Relaxed point defects in TiHf3N8Li8 (Pm)

Each is one defect in a periodic cell, named by the atoms that it adds and removes. Nearby atoms may have rearranged, and its site needn't be the most stable one. Unless it was free, the lattice is the bulk crystal's, which may come from another functional.

One N vacancy (Hf12Li32N31Ti4, net moment 1 μB), relaxed in r2SCAN:
79
Lattice="5.5461 -6.4147 5.4137 5.5461 6.4147 5.4137 -5.5537 6.4147 5.4118" pbc="T T T"
Li 0.912 1.567 2.034
Li 1.822 3.197 3.325
Li 1.819 0.018 3.363
Li -0.901 1.576 3.357
N 3.701 -3.207 4.199
N 3.74 0.003 4.229
N 0.928 1.613 4.201
N -1.863 3.198 4.194
N 3.694 3.216 4.211
N 0.904 4.871 4.2
Hf 5.506 -3.195 5.436
Hf 2.785 -1.575 5.413
Ti -0.006 0.023 5.408
Hf 2.765 1.595 5.42
Hf -0.015 3.151 5.424
Hf 5.546 3.196 5.434
Hf -2.772 4.832 5.424
Hf 2.786 4.815 5.426
Ti 5.515 6.375 5.403
N 4.626 -4.84 6.591
N 4.623 -1.591 6.606
N 1.808 0 6.594
N -0.939 1.617 6.629
N 4.633 1.594 6.603
N 1.841 3.217 6.629
N -0.913 4.869 6.569
N 4.641 4.868 6.594
N -3.728 6.426 6.577
N 1.81 6.411 6.58
Li 6.439 -1.556 7.449
Li 0.873 4.885 7.424
Li -1.841 6.405 7.448
Li 0.893 7.968 7.432
Li 3.672 -3.235 7.5
Li 3.753 0.016 7.456
Li 0.903 1.575 7.473
Li 6.428 1.555 7.455
Li -1.832 3.225 7.497
Li 3.706 3.193 7.514
Li 6.469 4.851 7.461
Li 3.713 6.439 7.462
Li 4.601 -1.623 8.74
Li 1.812 -0.031 8.734
Li 7.428 0.01 8.733
Li 7.404 3.191 8.716
Li 1.796 3.271 8.718
Li 4.626 4.876 8.748
Li 1.802 9.62 8.741
Li -0.923 1.585 8.784
Li 4.637 1.582 8.804
Li -0.917 4.851 8.768
Li 1.834 6.417 8.763
Li -0.936 8.008 8.851
N 9.3 -0.006 9.649
N 0.915 1.583 9.619
N 3.691 3.203 9.618
N 6.476 4.799 9.593
N 0.88 4.882 9.649
N 3.732 6.42 9.643
N 0.883 7.972 9.644
N 0.889 11.272 9.647
N 3.756 0.011 9.654
N 6.427 1.548 9.66
Ti 5.592 -0.127 10.66
Hf 2.66 1.606 10.737
Hf 5.572 3.319 10.743
Hf 8.292 1.587 10.836
Hf 2.777 4.833 10.85
Ti 0.022 6.415 10.762
Hf 2.777 8.007 10.837
N 1.837 3.197 12.017
N 7.365 3.201 12.025
N 4.603 4.798 12.028
N 1.804 6.415 12.008
N 1.839 9.628 12.035
Li 3.665 3.261 12.924
Li 6.424 4.828 12.86
Li 3.765 6.413 12.87
Li 4.634 4.827 14.194
